Relaxed structures: PbFI on PdSe2

In the stack, the two sheets are strained by up to about 3% to share a cell.

The stack (F18I18Pb18Pd10Se20), relaxed in r2SCAN+rVV10:
84
Lattice="12.6185 0 0 0.1838 12.7543 0 0 0 25.1388" pbc="T T F"
Se 3.662 8.531 6.933
Se 6.09 0.854 6.972
Se 10.946 1.586 6.959
Se 1.066 3.412 6.958
Se 5.937 4.153 6.953
Se 8.674 5.955 6.973
Se 0.918 6.706 6.958
Se 8.514 9.247 6.984
Se 11.275 11.053 6.977
Se 3.521 11.801 6.959
Pd 3.812 1.275 7.758
Pd 7.608 2.551 7.772
Pd 11.409 3.816 7.763
Pd 2.59 5.107 7.758
Pd 6.399 6.38 7.771
Pd 10.196 7.651 7.765
Pd 1.39 8.931 7.776
Pd 5.191 10.207 7.777
Pd 8.998 11.473 7.774
Pd 0.186 12.747 7.77
Se 1.537 1.69 8.534
Se 4.281 3.518 8.536
Se 11.872 6.051 8.528
Se 4.109 6.817 8.519
Se 9.296 0.949 8.55
Se 9.132 4.244 8.567
Se 6.867 8.606 8.583
Se 11.725 9.339 8.568
Se 1.88 11.163 8.567
Se 6.721 11.904 8.575
I 8.821 6.556 12.023
I 4.663 10.787 12.023
I 8.88 10.799 12.016
I 0.31 2.308 12.078
I 4.543 2.265 12.077
I 8.739 2.309 12.075
I 4.63 6.523 12.112
I 0.434 6.565 12.086
I 0.456 10.808 12.067
Pb 2.416 0.166 13.644
Pb 6.618 0.163 13.639
Pb 10.824 0.169 13.643
Pb 6.687 4.422 13.646
Pb 10.883 4.422 13.646
Pb 2.534 8.677 13.646
Pb 6.749 8.678 13.637
Pb 10.942 8.673 13.64
Pb 2.472 4.419 13.653
F 0.311 0.168 15.078
F 4.518 0.162 15.076
F 8.721 0.17 15.077
F 2.442 2.294 15.075
F 6.649 2.293 15.074
F 10.852 2.3 15.074
F 0.374 4.421 15.08
F 4.577 4.415 15.082
F 8.783 4.424 15.08
F 2.506 6.546 15.076
F 6.721 6.548 15.075
F 10.918 6.547 15.07
F 0.434 8.679 15.079
F 4.641 8.676 15.077
F 8.845 8.674 15.076
F 2.565 10.799 15.073
F 6.775 10.795 15.07
F 10.978 10.797 15.071
Pb 0.341 2.294 16.508
Pb 4.548 2.297 16.507
Pb 8.752 2.294 16.508
Pb 0.401 6.548 16.507
Pb 4.609 6.548 16.505
Pb 8.813 6.546 16.509
Pb 0.463 10.798 16.509
Pb 4.67 10.797 16.509
Pb 8.876 10.799 16.51
I 2.413 0.169 18.094
I 6.62 0.169 18.094
I 10.825 0.17 18.094
I 2.475 4.422 18.094
I 6.68 4.421 18.095
I 10.888 4.421 18.094
I 2.536 8.672 18.095
I 6.742 8.673 18.095
I 10.948 8.673 18.094
